Relaxed surfaces of YTiTaO6 (P312)

Miller indices refer to the conventional cell with roughly a = 5.2 Å, c = 4.6 Å. A slab's termination, or an adsorbate's site, needn't be the most stable one. Unless it was free, the lattice is the bulk crystal's, which may come from another functional.

A (10-11) slab (24 O, 4 Ta, 4 Ti and 4 Y atoms), relaxed in r2SCAN with the first 15 atoms held:
36
Lattice="5.1659 0 0 2.5829 6.5916 0 0 0 27.5258" pbc="T T F"
O 3.304 6.11 11.218
Ti 2.583 4.321 11.577
O 1.663 2.61 11.852
Y 2.583 0.519 12.125
O 6.109 5.028 12.388
Ta 5.166 3.309 12.673
O 4.445 1.501 13.051
O 3.503 4.181 13.305
O 1.64 0.42 14.221
O 5.886 3.073 14.504
Ti 5.166 1.284 14.863
O 6.829 6.165 15.138
Y 2.583 4.074 15.411
O 3.526 1.992 15.674
Ta 2.583 0.272 15.958
O 6.71 6.37 7.758
O 3.445 2.473 7.962
Ti 2.8 0.93 8.479
O 4.29 5.522 8.531
Y 5.119 3.462 8.942
O 0.975 1.419 8.958
Ta 2.692 6.217 9.242
O 1.891 4.465 9.791
O 3.594 0.668 10.108
O 4.235 3.424 10.953
O 4.392 5.131 16.467
O 0.923 1.207 16.596
O 1.574 3.966 17.469
O 3.263 0.182 17.84
Ti 5.009 5.105 18.412
Y 5.201 1.207 18.574
O 4.206 3.261 18.708
Ta 2.356 3.796 19.115
O 3.425 5.697 19.094
O 1.694 2.174 19.673
O 6.154 4.927 19.857

A (11-22) slab (36 O, 6 Ta, 6 Ti and 6 Y atoms), relaxed in r2SCAN:
54
Lattice="7.0796 0 0 0 8.9476 0 0 0 24.7069" pbc="T T F"
O 5.704 0.033 7.497
O 5.387 2.647 7.849
O 5.408 6.367 7.796
O 1.187 0.01 7.887
O 1.11 2.861 8.036
O 1.104 6.142 8.051
Ti 6.989 7.412 8.107
Y 3.502 8.923 8.123
Ta 6.936 1.508 8.16
O 3.668 4.478 9.319
O 3.526 1.57 9.536
Y 1.367 4.499 9.487
Ti 4.861 3.016 9.558
Ta 4.948 5.976 9.577
O 3.525 7.371 9.569
O 6.446 1.535 9.943
O 6.164 4.455 9.884
O 6.438 7.359 9.897
O 1.833 8.925 11.18
O 1.662 2.866 11.321
O 1.688 6.082 11.312
Ta 3.078 1.476 11.527
O 4.493 2.842 11.533
O 4.497 6.11 11.569
Ti 3.116 7.44 11.552
Y 6.633 8.91 11.616
O 4.355 8.931 11.78
O 7.001 4.457 12.927
O 6.859 1.636 13.138
Y 4.723 4.436 13.091
Ti 1.16 2.966 13.155
Ta 1.198 5.95 13.18
O 6.863 7.316 13.174
O 2.588 1.609 13.395
O 2.614 7.34 13.386
O 2.443 4.451 13.527
O 4.918 2.886 14.81
O 4.91 6.009 14.764
O 5.192 8.929 14.822
Ta 6.407 1.502 15.13
O 0.751 2.897 15.138
Ti 6.495 7.49 15.149
Y 2.909 0.025 15.22
O 0.75 6.044 15.171
O 0.608 0.004 15.387
Ta 4.419 5.981 16.547
Ti 4.367 2.938 16.6
Y 0.774 4.449 16.584
O 3.173 1.668 16.656
O 3.166 7.335 16.671
O 3.089 4.483 16.82
O 5.947 1.893 16.911
O 5.969 7.121 16.858
O 5.652 4.507 17.21

A (2-1-12) slab (36 O, 6 Ta, 6 Ti and 6 Y atoms), relaxed in r2SCAN:
54
Lattice="7.0796 0 0 0 8.9476 0 0 0 26.6779" pbc="T T F"
O 1.37 4.515 7.816
O 3.542 2.916 8.537
O 3.57 5.987 8.557
Ta 1.786 3.126 9.049
Y 5.136 4.426 9.032
Ti 1.899 5.911 8.968
O 6.797 2.833 9.173
O 6.729 6.063 9.17
O 6.342 0.007 9.377
O 1.65 1.464 10.119
O 1.661 7.456 10.1
O 1.936 4.504 10.328
Ti 6.756 1.426 10.459
Ta 6.752 7.434 10.475
Y 3.179 0.002 10.869
O 4.828 1.617 10.983
O 4.821 7.334 11.029
O 4.744 4.49 11.175
O 0.006 0.008 11.827
O 6.901 2.842 12.027
O 6.869 6.123 12.038
Ta 5.006 2.947 12.409
Ti 4.983 6.03 12.437
Y 1.315 4.481 12.662
O 3.011 2.865 12.829
O 3.01 6.08 12.822
O 2.813 0.016 12.99
O 5.233 4.49 13.688
O 5.035 7.339 13.849
O 5.036 1.607 13.856
Y 6.73 0.007 14.016
Ti 3.063 1.556 14.241
Ta 3.039 7.421 14.269
O 1.177 1.649 14.64
O 1.145 7.316 14.651
O 0.96 4.481 14.851
O 3.301 0.016 15.503
O 3.225 2.861 15.649
O 3.217 6.091 15.695
Y 4.867 4.476 15.809
Ta 1.294 2.961 16.203
Ti 1.289 5.9 16.219
O 6.109 0.031 16.35
O 6.385 2.982 16.578
O 6.396 5.938 16.559
O 1.703 4.481 17.301
O 1.316 1.589 17.508
O 1.249 7.307 17.505
Ta 6.259 7.6 17.629
Y 2.909 8.899 17.645
Ti 6.147 1.437 17.71
O 4.476 1.513 18.121
O 4.503 7.39 18.141
O 6.676 0.042 18.862

A (10-12) slab (30 O, 5 Ta, 5 Ti and 5 Y atoms), relaxed in r2SCAN with the first 17 atoms held:
45
Lattice="5.1659 0 0 0 10.1732 0 0 0 25.6976" pbc="T T F"
O 3.503 9.324 10.884
O 4.246 4.371 11.131
Ti 0 6.079 11.423
O 0.721 7.888 11.661
O 1.862 2.934 11.908
Ta 2.583 4.767 12.133
O 3.526 6.487 12.419
O 4.223 1.534 12.666
Y 2.583 8.542 12.842
O 0.92 5.389 13.013
O 1.663 0.436 13.26
Ti 2.583 2.144 13.552
O 3.304 3.953 13.79
O 4.445 9.173 14.037
Ta 0 0.832 14.262
O 0.943 2.552 14.548
O 1.64 7.772 14.794
O 2.195 0.916 7.487
O 2.953 4.374 7.74
Ta 2.366 2.654 8.259
O 4.136 9.207 8.4
Y 2.679 6.276 8.796
O 0.716 3 8.872
O 1.639 8.297 8.855
Ti 2.595 9.955 8.968
O 3.267 1.789 9.639
O 4.54 6.812 9.717
Ta 5.136 8.785 10.042
O 0.944 0.246 10.144
O 1.662 5.462 10.499
Y 0 2.245 10.819
Y 0.031 4.681 15.013
O 3.475 1.464 15.122
O 4.245 6.695 15.498
Ti 0.055 8.281 15.692
O 0.638 0.128 15.972
O 1.924 5.182 16.064
Ta 2.59 7.063 16.671
O 4.383 3.868 16.805
O 3.53 8.796 16.807
Y 2.512 0.67 16.911
O 0.982 7.868 17.266
Ti 2.816 4.203 17.434
O 2.223 2.54 17.88
O 3.028 5.991 18.15
